Relaxed structures from a DFT study of these cases:
- C on Si's site with added H near the interface of SiO2 on Si(001)
- C on Si's site near the interface of SiO2 on Si(001)

They can include metastable forms and reference structures, such as a clean host or a free molecule. Learned potentials proposed many of the starting structures, and made any amorphous part.

A periodic cell (CH7O86Si165, net moment 1 μB), relaxed in r2SCAN:
259
Lattice="12.1738 0 0 0 12.1738 0 -0.3008 0.1299 29.8115" pbc="T T T"
O 0.964 8.337 0.004
O 5.973 6.085 0.102
Si 9.36 11.264 0.11
O 3.807 1.406 0.211
Si 2.46 8.96 0.404
Si 2.258 0.937 0.54
O 10.416 10.102 0.478
Si 4.485 5.565 0.637
Si 11.724 7.689 0.635
Si 7.115 10.581 0.629
Si 5.288 1.937 0.695
Si 11.906 3.924 0.73
Si 7.462 6.628 0.673
Si 9.558 3.297 0.893
O 9.88 0.319 1.011
Si 2.322 10.995 1.68
Si 3.519 7.353 1.824
Si 6.113 0.096 1.922
Si 1.112 2.45 1.948
Si 7.207 8.604 1.933
Si 10.906 9.446 1.924
Si 8.413 4.978 2.038
Si 12.099 5.881 1.987
Si 4.823 3.751 2.07
Si 9.66 1.408 2.218
Si 4.173 11.577 3.145
Si 5.328 8.024 3.24
Si 0.513 10.433 3.164
Si 2.917 3.159 3.312
Si 1.764 6.657 3.259
Si 9.04 9.112 3.337
Si 7.803 0.705 3.434
Si 6.643 4.299 3.414
Si 10.245 5.57 3.392
Si 11.576 1.803 3.452
Si 1.124 8.566 4.543
Si 3.544 1.24 4.559
Si 5.994 6.195 4.645
Si 4.752 9.82 4.626
Si 10.868 3.696 4.705
Si 2.362 4.934 4.723
Si 8.44 10.983 4.678
Si 12.123 12.128 4.721
Si 7.205 2.497 4.793
Si 9.65 7.36 4.765
Si 1.777 0.632 6.012
Si 5.329 1.852 6.021
Si 0.518 4.325 6.05
Si 4.201 5.548 6.039
Si 11.521 7.991 6.022
Si 2.93 9.174 5.971
Si 6.59 10.383 6.016
Si 9.054 3.095 6.098
Si 7.8 6.75 6.069
Si 10.26 11.59 6.054
Si 5.982 0.038 7.379
Si 9.676 1.261 7.423
Si 1.143 2.474 7.37
Si 4.778 3.696 7.38
Si 8.414 4.924 7.442
Si 12.096 6.154 7.396
Si 3.564 7.371 7.379
Si 7.195 8.572 7.417
Si 10.873 9.781 7.413
Si 2.358 10.991 7.371
Si 7.817 0.655 8.736
Si 2.961 3.094 8.732
Si 1.75 6.745 8.748
Si 0.525 10.432 8.74
Si 4.167 11.59 8.747
Si 11.507 1.908 8.774
Si 6.573 4.299 8.79
Si 10.27 5.541 8.764
Si 5.38 7.945 8.783
Si 9.036 9.167 8.766
Si -0.069 0.082 10.121
Si 3.575 1.27 10.088
Si 7.24 2.477 10.118
Si 2.378 4.91 10.104
Si 9.614 7.326 10.13
Si 1.107 8.585 10.065
Si 4.774 9.778 10.115
Si 8.422 11.009 10.101
Si 10.934 3.752 10.164
Si 5.935 6.109 10.192
Si 11.459 7.977 11.424
Si 2.92 9.161 11.425
Si 10.247 11.656 11.442
Si 1.756 0.711 11.475
Si 5.407 1.855 11.453
Si 9.077 3.119 11.466
Si 0.621 4.381 11.544
Si 7.803 6.684 11.513
Si 6.597 10.391 11.465
Si 4.089 5.518 11.6
Si 10.791 9.794 12.747
Si 2.323 10.993 12.741
Si 9.69 1.314 12.825
Si 7.092 8.515 12.796
Si 6.009 12.221 12.834
Si 1.223 2.525 12.912
Si 4.831 3.633 12.876
Si 8.516 4.888 12.91
Si 0.146 6.307 12.866
Si 3.25 7.358 12.925
C 1.547 7.2 13.777
Si 0.479 10.374 14.046
Si 8.936 9.182 14.092
Si 4.163 11.481 14.115
Si 7.855 0.728 14.177
Si 11.517 1.932 14.2
Si 10.467 5.565 14.153
Si 5.239 7.903 14.174
Si 3.126 2.875 14.328
Si 6.639 4.218 14.28
H 2.317 5.773 15.08
Si 1.145 8.397 15.201
Si 9.701 7.391 15.388
Si -0.084 12.194 15.419
Si 5.979 6.126 15.499
Si 8.396 11.035 15.451
Si 10.966 3.751 15.611
Si 4.817 9.743 15.552
Si 3.62 0.959 15.658
Si 7.186 2.379 15.759
Si 2.719 4.561 15.871
Si 7.952 6.592 16.647
Si 11.383 8.355 16.682
Si 2.839 9.167 16.657
Si 10.351 11.352 16.701
Si 6.471 10.908 16.794
Si 1.784 12.116 16.827
Si 8.932 3.568 16.879
Si 5.57 1.02 17.012
Si 0.73 4.144 16.98
O 8.318 5.071 17.134
O 10.956 9.876 17.068
Si 4.51 5.386 17.169
O 2.156 10.561 17.176
O 0.587 5.587 17.712
H 5.218 4.296 17.902
O 7.843 7.611 17.918
O 3.055 8.207 17.988
H 10.108 12.108 17.959
O 0.863 3.035 18.166
O 11.534 7.754 18.194
O 6.914 10.152 18.196
O 1.394 0.498 18.312
O 9.299 3.12 18.415
Si 4.174 7.213 18.638
Si 11.828 6.304 18.81
Si 7.021 8.661 18.824
O 5.511 8.093 18.937
O 10.452 5.48 18.983
Si 1.572 1.907 19.072
Si 4.601 1.328 19.2
O 3.176 2.16 19.217
Si 9.74 4.16 19.589
O 4.323 12 19.798
O 3.73 6.716 20.145
O 5.591 2.133 20.202
O 0.469 6.404 20.18
O 7.809 8.784 20.229
O 8.462 4.65 20.429
O 0.798 1.846 20.493
O 10.828 3.405 20.484
H 2.134 10.987 20.6
O 6.102 5.73 20.778
O 10.566 0.861 21.134
O 7.98 1.447 21.052
O 8.711 11.125 21.122
Si 3.465 11.376 21.054
Si 11.546 2.158 21.192
H 2.442 7.994 21.159
Si 4.732 6.351 21.389
Si 6.547 2.031 21.504
Si 7.308 4.931 21.503
Si 8.114 9.682 21.542
Si 9.089 0.426 21.642
Si 0.564 6.966 21.683
O 4.212 10.083 21.68
O 1.762 8.037 21.838
O 6.756 3.523 22.091
O 11.343 7.679 22.06
O 3.36 0.346 22.198
O 5.088 7.692 22.206
O 4.038 5.228 22.316
O 6.723 9.827 22.34
O 9.191 9.018 22.525
O 5.867 1.089 22.645
O 0.767 5.673 22.637
Si 5.238 9.252 22.598
O 11.777 2.621 22.725
O 7.799 5.843 22.751
Si 4.338 1.136 23.208
O 3.89 2.683 23.172
O 9.979 4.561 23.195
Si 10.401 8.239 23.23
O 9.006 0.53 23.259
Si 3.885 4.231 23.581
Si 11.003 3.495 23.848
Si 8.969 5.645 23.854
O 9.764 7.026 24.105
Si 1.072 5.304 24.172
O 11.282 9.16 24.235
O 4.969 9.424 24.194
O 2.465 4.52 24.281
O 11.278 0.226 24.463
Si 9.828 0.928 24.584
O 4.239 0.449 24.679
O 10.087 2.514 24.746
O -0.083 4.303 24.73
O 5.049 4.502 24.682
O 1.119 6.664 25.027
O 1.684 11.996 24.958
O 4.799 7.045 25.129
O 8.389 5.112 25.256
Si 5.425 8.5 25.451
O 7.053 8.493 25.602
Si 0.208 12.16 25.606
Si 11.171 9.384 25.845
Si 3.076 12.276 25.753
O 9.038 0.444 25.885
Si 4.944 5.613 25.857
O 9.577 9.431 26.101
O -0.252 10.756 26.311
Si 1.108 7.376 26.475
O 2.252 8.522 26.493
O 0.304 1.324 26.56
O 11.855 8.138 26.643
Si 8.06 9.267 26.619
O 2.901 1.395 26.724
Si 7.751 5.076 26.734
O 6.281 5.745 26.746
O 3.302 11.004 26.72
O 3.674 5.247 26.767
O 7.439 10.752 26.819
O 4.809 8.969 26.878
O 7.461 3.553 27.176
Si 3.313 9.479 27.249
Si 8.262 12.097 27.181
Si 1.549 1.931 27.452
O 1.745 3.552 27.612
O 1.38 6.209 27.587
O 7.257 1.039 27.759
Si 2.473 5.008 27.81
O 8.732 5.879 27.751
O 8.157 8.472 28.022
Si 7.277 2.522 28.399
O 9.316 11.737 28.354
Si 8.734 7.154 28.787
O 3.009 9.388 28.838
O 1.264 1.216 28.881
H -0.167 4.297 29.134
O 5.883 2.626 29.235
H 6.026 10.493 29.199
O 8.551 2.804 29.348
O 3.156 5.162 29.274
O 10.262 7.431 29.321

A periodic cell (CH7O86Si165, charge -1), relaxed in r2SCAN:
259
Lattice="12.1738 0 0 0 12.1738 0 -0.3008 0.1299 29.8115" pbc="T T T"
O 0.961 8.339 0.002
O 5.971 6.088 0.1
Si 9.356 11.267 0.113
O 3.804 1.41 0.206
Si 2.456 8.962 0.406
Si 2.255 0.939 0.542
O 10.416 10.108 0.48
Si 4.483 5.567 0.64
Si 11.721 7.692 0.639
Si 7.112 10.584 0.633
Si 5.284 1.94 0.696
Si 11.903 3.927 0.732
Si 7.459 6.632 0.677
Si 9.556 3.302 0.896
O 9.876 0.329 1.003
Si 2.318 10.998 1.68
Si 3.516 7.355 1.826
Si 6.109 0.1 1.925
Si 1.111 2.454 1.95
Si 7.205 8.607 1.936
Si 10.904 9.449 1.928
Si 8.411 4.983 2.04
Si 12.097 5.884 1.989
Si 4.821 3.754 2.072
Si 9.658 1.412 2.219
Si 4.168 11.581 3.147
Si 5.324 8.027 3.243
Si 0.511 10.436 3.168
Si 2.914 3.163 3.315
Si 1.761 6.66 3.263
Si 9.039 9.114 3.34
Si 7.801 0.709 3.435
Si 6.641 4.304 3.415
Si 10.243 5.573 3.395
Si 11.574 1.805 3.453
Si 1.121 8.569 4.549
Si 3.541 1.245 4.562
Si 5.992 6.198 4.649
Si 4.745 9.825 4.627
Si 10.866 3.699 4.709
Si 2.36 4.938 4.728
Si 8.438 10.986 4.68
Si 12.12 12.133 4.724
Si 7.205 2.502 4.792
Si 9.649 7.362 4.77
Si 1.775 0.636 6.017
Si 5.329 1.86 6.02
Si 4.198 5.552 6.044
Si 11.519 7.993 6.028
Si 2.928 9.177 5.977
Si 6.583 10.388 6.013
Si 9.051 3.098 6.101
Si 0.515 4.329 6.056
Si 7.797 6.753 6.072
Si 10.258 11.592 6.058
Si 5.983 0.047 7.375
Si 9.676 1.264 7.428
Si 1.142 2.478 7.376
Si 4.774 3.7 7.386
Si 8.412 4.926 7.446
Si 12.095 6.156 7.404
Si 3.56 7.373 7.387
Si 7.185 8.578 7.412
Si 10.872 9.785 7.419
Si 2.355 10.995 7.376
Si 7.815 0.658 8.741
Si 2.959 3.101 8.742
Si 0.527 10.43 8.75
Si 4.172 11.599 8.742
Si 11.506 1.913 8.78
Si 6.569 4.305 8.795
Si 10.264 5.546 8.769
Si 1.747 6.749 8.759
Si 5.377 7.95 8.786
Si 9.024 9.172 8.759
Si -0.067 0.086 10.126
Si 3.574 1.271 10.091
Si 7.237 2.479 10.121
Si 2.375 4.911 10.12
Si 9.602 7.34 10.122
Si 1.106 8.587 10.081
Si 4.772 9.791 10.108
Si 8.424 11.011 10.106
Si 10.938 3.759 10.17
Si 5.923 6.112 10.2
Si 11.45 7.951 11.422
Si 2.941 9.143 11.428
Si 10.254 11.648 11.448
Si 1.762 0.704 11.485
Si 5.407 1.852 11.459
Si 9.077 3.119 11.466
Si 7.8 6.685 11.509
Si 6.598 10.385 11.463
Si 0.612 4.395 11.564
Si 4.082 5.53 11.618
Si 10.806 9.784 12.746
Si 2.32 10.976 12.738
Si 9.695 1.313 12.823
Si 7.084 8.508 12.801
Si 6.011 12.213 12.835
Si 1.23 2.53 12.913
Si 4.824 3.632 12.877
Si 8.521 4.891 12.912
Si 0.177 6.34 12.877
Si 3.195 7.358 12.94
C 1.545 7.191 13.771
Si 10.484 5.568 14.135
Si 8.941 9.174 14.081
Si 0.487 10.36 14.066
Si 4.165 11.461 14.109
Si 7.861 0.72 14.176
Si 11.521 1.94 14.2
Si 5.22 7.881 14.163
Si 3.131 2.864 14.337
Si 6.639 4.215 14.275
H 2.367 5.75 15.144
Si 1.158 8.365 15.161
Si 9.714 7.388 15.382
Si 8.402 11.023 15.448
Si -0.083 12.198 15.405
Si 5.986 6.122 15.5
Si 4.813 9.722 15.549
Si 3.621 0.938 15.649
Si 10.978 3.761 15.604
Si 7.194 2.377 15.752
Si 2.755 4.527 15.91
Si 7.964 6.586 16.636
Si 2.821 9.145 16.642
Si 11.419 8.347 16.66
Si 10.364 11.338 16.691
Si 6.47 10.894 16.781
Si 1.781 12.099 16.818
Si 8.947 3.566 16.869
Si 5.573 1.009 16.999
Si 0.748 4.125 16.984
O 8.336 5.068 17.137
O 10.982 9.868 17.059
Si 4.547 5.36 17.191
O 2.152 10.545 17.175
O 0.6 5.566 17.723
O 7.842 7.598 17.919
H 5.304 4.324 17.954
O 3.061 8.196 17.986
H 10.113 12.083 17.956
O 0.837 3.017 18.185
O 11.537 7.743 18.183
O 6.916 10.143 18.192
O 1.401 0.481 18.312
O 9.304 3.113 18.411
Si 4.18 7.203 18.628
Si 11.834 6.297 18.8
Si 7.022 8.652 18.815
O 10.459 5.473 18.994
O 5.513 8.088 18.953
Si 1.568 1.889 19.068
Si 4.602 1.325 19.183
O 3.172 2.15 19.22
Si 9.745 4.152 19.582
O 4.331 11.999 19.8
O 3.73 6.713 20.143
O 5.587 2.13 20.199
O 0.47 6.403 20.178
O 7.812 8.778 20.224
O 8.467 4.639 20.432
O 0.799 1.823 20.497
O 10.824 3.393 20.489
H 2.136 10.985 20.594
O 6.106 5.728 20.78
Si 3.468 11.374 21.046
O 10.565 0.851 21.143
O 7.978 1.442 21.054
H 2.442 7.985 21.145
O 8.708 11.12 21.127
Si 11.548 2.147 21.189
Si 4.733 6.349 21.38
Si 6.542 2.028 21.496
Si 7.311 4.924 21.499
Si 8.113 9.674 21.535
Si 9.085 0.422 21.643
Si 0.567 6.962 21.676
O 4.212 10.082 21.679
O 1.774 8.024 21.838
O 6.754 3.519 22.09
O 11.352 7.682 22.063
O 3.357 0.339 22.199
O 5.086 7.685 22.21
O 4.042 5.224 22.312
O 6.724 9.818 22.34
O 9.191 9.013 22.524
O 5.864 1.089 22.643
O 0.763 5.669 22.635
Si 5.238 9.247 22.593
O 11.781 2.613 22.725
O 7.802 5.834 22.751
Si 4.335 1.132 23.203
O 3.885 2.679 23.175
O 9.984 4.558 23.196
Si 10.402 8.237 23.227
O 9 0.527 23.261
Si 3.887 4.229 23.576
Si 11.008 3.489 23.844
Si 8.973 5.641 23.852
O 9.767 7.023 24.103
Si 1.072 5.302 24.168
O 11.279 9.161 24.235
O 4.968 9.422 24.191
O 2.469 4.524 24.279
O 11.275 0.222 24.463
Si 9.826 0.926 24.583
O 4.237 0.447 24.677
O 10.089 2.512 24.744
O -0.077 4.297 24.729
O 5.05 4.5 24.68
O 1.115 6.662 25.025
O 1.681 11.995 24.957
O 4.797 7.044 25.129
O 8.394 5.111 25.258
Si 5.423 8.5 25.448
O 7.05 8.494 25.601
Si 0.206 12.158 25.606
Si 11.168 9.382 25.845
Si 3.075 12.275 25.751
O 9.039 0.446 25.887
Si 4.944 5.611 25.854
O 9.574 9.431 26.102
O -0.253 10.754 26.312
Si 1.107 7.374 26.473
O 2.25 8.521 26.489
O 0.303 1.323 26.558
O 11.854 8.136 26.641
Si 8.057 9.267 26.62
O 2.899 1.393 26.722
Si 7.753 5.077 26.734
O 6.282 5.745 26.74
O 3.3 11.002 26.717
O 3.676 5.244 26.765
O 7.437 10.754 26.814
O 4.806 8.968 26.875
O 7.459 3.555 27.175
Si 3.31 9.477 27.248
Si 8.261 12.098 27.182
Si 1.549 1.93 27.452
O 1.746 3.551 27.609
O 1.381 6.208 27.583
O 7.256 1.042 27.757
Si 2.474 5.007 27.81
O 8.73 5.883 27.751
O 8.152 8.473 28.021
Si 7.276 2.525 28.401
O 9.312 11.734 28.354
Si 8.73 7.157 28.792
O 3.004 9.386 28.835
O 1.262 1.215 28.879
H -0.172 4.3 29.134
O 5.879 2.627 29.232
H 6.028 10.497 29.199
O 8.549 2.809 29.347
O 3.156 5.164 29.273
O 10.259 7.437 29.32

A periodic cell (CH7O86Si165, charge -3), relaxed in r2SCAN:
259
Lattice="12.1738 0 0 0 12.1738 0 -0.3008 0.1299 29.8115" pbc="T T T"
O 5.991 6.052 0.083
Si 9.368 11.236 0.116
O 3.825 1.374 0.186
Si 2.464 8.935 0.414
O 10.424 10.071 0.472
Si 2.277 0.91 0.558
Si 11.744 7.661 0.629
Si 7.126 10.557 0.642
Si 5.297 1.901 0.707
Si 4.504 5.545 0.651
Si 7.471 6.596 0.692
Si 11.918 3.883 0.752
Si 9.568 3.269 0.888
O 9.898 0.303 0.989
Si 2.333 10.967 1.69
Si 3.533 7.33 1.832
Si 6.124 0.067 1.944
Si 7.212 8.575 1.938
Si 10.921 9.409 1.924
Si 1.138 2.414 1.967
Si 12.121 5.853 1.98
Si 4.835 3.722 2.074
Si 8.429 4.942 2.05
Si 9.674 1.384 2.212
Si 0.523 10.39 3.165
Si 4.183 11.536 3.161
Si 2.94 3.112 3.328
Si 1.773 6.625 3.26
Si 5.34 7.987 3.253
Si 9.053 9.073 3.335
Si 7.83 0.668 3.442
Si 6.655 4.266 3.428
Si 10.269 5.529 3.393
Si 11.591 1.762 3.455
Si 3.565 1.194 4.583
Si 1.141 8.527 4.554
Si 10.901 3.655 4.702
Si 2.383 4.898 4.732
Si 6.01 6.164 4.666
Si 4.775 9.778 4.659
Si 8.453 10.938 4.685
Si -0.034 12.082 4.729
Si 7.224 2.455 4.81
Si 9.667 7.321 4.768
Si 1.795 0.575 6.031
Si 11.54 7.946 6.035
Si 2.949 9.123 6
Si 5.357 1.789 6.054
Si 9.089 3.05 6.096
Si 0.544 4.28 6.069
Si 4.218 5.501 6.06
Si 7.821 6.712 6.089
Si 6.62 10.335 6.052
Si 10.278 11.528 6.065
Si 9.685 1.201 7.415
Si 1.158 2.418 7.378
Si 4.8 3.643 7.39
Si 8.462 4.881 7.436
Si -0.051 6.114 7.409
Si 3.592 7.324 7.399
Si 10.894 9.725 7.441
Si 2.375 10.935 7.394
Si 6.003 12.153 7.425
Si 7.24 8.534 7.452
Si 2.977 3.022 8.74
Si 7.849 0.604 8.768
Si 11.51 1.829 8.767
Si 6.628 4.238 8.766
Si 10.298 5.502 8.784
Si 1.773 6.696 8.768
Si 5.411 7.907 8.793
Si 9.084 9.105 8.832
Si 0.546 10.363 8.773
Si 4.176 11.515 8.791
Si 3.566 1.2 10.124
Si 7.263 2.436 10.146
Si 10.922 3.671 10.132
Si 2.398 4.842 10.107
Si 6.041 6.064 10.142
Si 1.136 8.521 10.117
Si 8.45 10.964 10.147
Si -0.069 12.19 10.14
Si 9.709 7.271 10.222
Si 4.764 9.695 10.192
Si 1.751 0.59 11.515
Si 5.41 1.806 11.457
Si 9.093 3.098 11.505
Si 0.602 4.229 11.488
Si 4.217 5.436 11.484
Si 7.843 6.66 11.55
Si 2.921 9.026 11.543
Si 6.607 10.357 11.495
Si 10.277 11.588 11.501
Si 11.58 7.858 11.563
Si 4.862 3.615 12.834
Si 7.125 8.504 12.83
Si 10.84 9.723 12.821
Si 2.29 10.891 12.83
Si 5.981 12.191 12.847
Si 9.707 1.284 12.854
Si 1.199 2.429 12.905
Si 0.264 6.052 12.913
Si 3.396 7.113 12.896
Si 8.559 4.893 12.972
C 1.929 6.331 13.892
Si 8.958 9.165 14.15
Si 7.822 0.741 14.159
Si 5.248 7.926 14.179
Si 0.452 10.325 14.204
Si 4.106 11.547 14.157
Si 11.502 1.913 14.278
Si 3.071 3.043 14.257
Si 6.622 4.239 14.287
Si 10.513 5.598 14.254
H 1.6 7.177 14.557
Si 2.406 5.065 15.28
Si 8.333 11.057 15.428
Si 5.972 6.165 15.509
Si 9.774 7.458 15.532
Si -0.148 12.147 15.488
Si 3.563 1.151 15.617
Si 4.665 9.752 15.585
Si 7.157 2.387 15.748
Si 10.929 3.745 15.665
Si 0.906 8.708 15.808
Si 7.95 6.595 16.652
Si 6.385 10.9 16.744
Si 1.758 0.186 16.826
Si 0.707 4.47 16.825
Si 10.168 11.507 16.788
Si 8.886 3.561 16.883
Si 4.13 5.713 16.875
Si 2.715 9.505 16.947
Si 5.524 1.039 16.97
Si 11.165 8.674 17.07
O 8.272 5.064 17.161
O 2.482 11.043 17.498
H 4.383 4.436 17.616
O 0.379 5.88 17.581
O 10.452 10.073 17.55
H 9.868 0.353 17.831
O 7.828 7.611 17.936
O 1.274 3.541 18.074
O 1.172 0.943 18.159
O 6.854 10.162 18.163
O 3.029 8.585 18.307
O 9.224 3.117 18.44
O 11.293 7.923 18.534
Si 4.075 7.38 18.625
Si 11.689 6.4 18.83
Si 7.001 8.681 18.798
Si 1.615 2.246 18.976
O 10.36 5.501 18.964
O 5.513 8.072 18.973
Si 4.631 1.358 19.171
O 3.215 2.19 19.26
Si 9.636 4.201 19.572
O 4.391 12.049 19.839
O 3.683 6.732 20.108
O 5.646 2.165 20.165
O 0.401 6.302 20.172
O 7.805 8.839 20.2
O 0.773 2.186 20.374
O 8.365 4.707 20.407
O 10.686 3.494 20.547
H 2.15 11.056 20.556
O 6.035 5.738 20.796
H 2.352 8 21.031
Si 3.477 11.426 21.038
O 10.62 0.925 21.102
O 8.019 1.494 21.071
Si 11.534 2.284 21.147
O 8.746 11.167 21.111
Si 4.669 6.391 21.36
Si 6.561 2.05 21.485
Si 7.245 4.954 21.512
Si 8.119 9.726 21.507
Si 9.144 0.469 21.617
Si 0.524 6.933 21.642
O 1.701 8.034 21.742
O 4.193 10.131 21.697
O 6.735 3.534 22.111
O 11.305 7.636 22.052
O 3.336 0.376 22.206
O 5.052 7.73 22.179
O 3.972 5.284 22.317
O 6.722 9.863 22.308
O 9.187 9.047 22.5
O 5.867 1.093 22.612
O 0.776 5.68 22.638
Si 5.237 9.286 22.576
O 11.783 2.684 22.703
O 7.756 5.858 22.762
O 3.913 2.709 23.147
O 9.066 0.543 23.238
Si 4.344 1.157 23.19
O 9.951 4.584 23.204
Si 10.375 8.24 23.209
Si 3.87 4.255 23.56
Si 10.996 3.526 23.839
Si 8.931 5.66 23.857
O 9.715 7.05 24.1
Si 1.075 5.312 24.171
O 11.277 9.152 24.209
O 4.997 9.443 24.183
O 2.446 4.489 24.278
O 11.329 0.251 24.444
Si 9.871 0.933 24.574
O 4.259 0.475 24.668
O 10.106 2.523 24.74
O -0.103 4.342 24.733
O 5.039 4.532 24.654
O 1.159 6.672 25.021
O 1.717 11.991 24.955
O 4.798 7.065 25.111
O 8.366 5.111 25.257
Si 5.441 8.513 25.439
O 7.067 8.489 25.591
Si 0.24 12.161 25.599
Si 4.937 5.633 25.841
Si 11.182 9.376 25.822
Si 3.108 12.281 25.751
O 9.092 0.419 25.871
O 9.592 9.417 26.093
O -0.238 10.751 26.278
Si 1.133 7.378 26.475
O 2.273 8.527 26.491
O 0.335 1.315 26.559
O 11.875 8.135 26.615
Si 8.075 9.254 26.62
O 2.926 1.395 26.723
Si 7.734 5.078 26.742
O 3.663 5.259 26.738
O 6.269 5.761 26.732
O 3.334 11.003 26.71
O 7.464 10.747 26.79
O 4.828 8.973 26.869
O 7.425 3.559 27.175
Si 8.294 12.086 27.169
Si 3.334 9.48 27.259
Si 1.576 1.922 27.468
O 1.766 3.546 27.601
O 1.388 6.205 27.579
O 7.285 1.04 27.704
O 8.725 5.877 27.742
Si 2.485 5.006 27.812
O 8.166 8.458 28.015
O 9.326 11.711 28.349
Si 7.28 2.507 28.393
Si 8.74 7.141 28.804
O 3.023 9.38 28.838
O 1.288 1.198 28.882
H -0.15 4.234 29.149
O 5.887 2.572 29.224
H 6.05 10.486 29.198
O 8.561 2.792 29.32
O 3.184 5.159 29.258
O 10.281 7.414 29.295
O 0.678 8.437 29.775
